Crystal record: LaIrBiO6 (P312)

LaIrBiO6 was derived from LaIrSbO6 (P312; itself a constructed crystal) by replacing Sb by Bi.

Method
The geometry is from PBEsol (our DFT code, 420 eV cutoff) under symmetry constraints. Values from the hybrid HSE06 (our DFT code) and the machine-learned potential SevenNet-0 follow a separate relaxation.

Computing times, on virtual CPUs of a shared Intel Xeon server
Method | k-points | One run
PBEsol (our DFT code) | 7×7×6 | 1.7 min on 2 CPUs
mTASK (VASP) | 7×7×6 | not given
r2SCAN (our DFT code) | 7×7×6 | 1.7 min on 2 CPUs
HSE06 (our DFT code) | 7×7×6 | 3.9 min on 8 CPUs
HSE06 (VASP) | 4×4×3 | not given
SevenNet-0 | n/a | under 1 s on 1 CPU
One run is the wall time to compute the 9-atom cell from scratch, at fixed geometry with those k-points, plus any analysis of its bands, orbitals and charges, which differs between methods.

HSE06 tends to make a metal's bands too wide and its moments too large, so a GGA is often nearer to measurement. Bulk LaIrBiO6 was computed with parallel spins. At its relaxed geometry under PBEsol, the lower of two antiparallel starts ends within 15 meV per magnetic atom, so the true order is left open.

Structure
The crystal is trigonal (P312). Its primitive cell in POSCAR format:
LaIrBiO6
1.0
5.522 0 0
-2.761 4.7822 0
0 0 4.9694
O Bi La Ir
6 1 1 1
Direct
0.0359 0.3743 0.2826
0.6257 0.6616 0.2826
0.3384 0.9641 0.2826
0.6257 0.9641 0.7174
0.3384 0.3743 0.7174
0.0359 0.6616 0.7174
0.6667 0.3333 0.5
0 0 0
0.3333 0.6667 0.5

Properties
Formation energy (eV/atom): PBEsol gives −1.664, HSE06 gives −1.570, SevenNet-0 gives −1.634
Spin moment per atom (μB): PBEsol gives 0.10, HSE06 gives 0.11
Volume per atom (Å³): PBEsol gives 14.58, HSE06 gives 14.50, SevenNet-0 gives 15.31
Bulk modulus (GPa): PBEsol gives 125, SevenNet-0 gives 99

It has no band gap in PBEsol, and the states at the Fermi level are mainly Ir d and O p. It has none in HSE06 either.

Stability
At 0 K, PBEsol finds no imaginary vibration at the zone centre, though SevenNet-0 finds it unstable, with imaginary vibration at the zone centre (down to 37i cm⁻¹).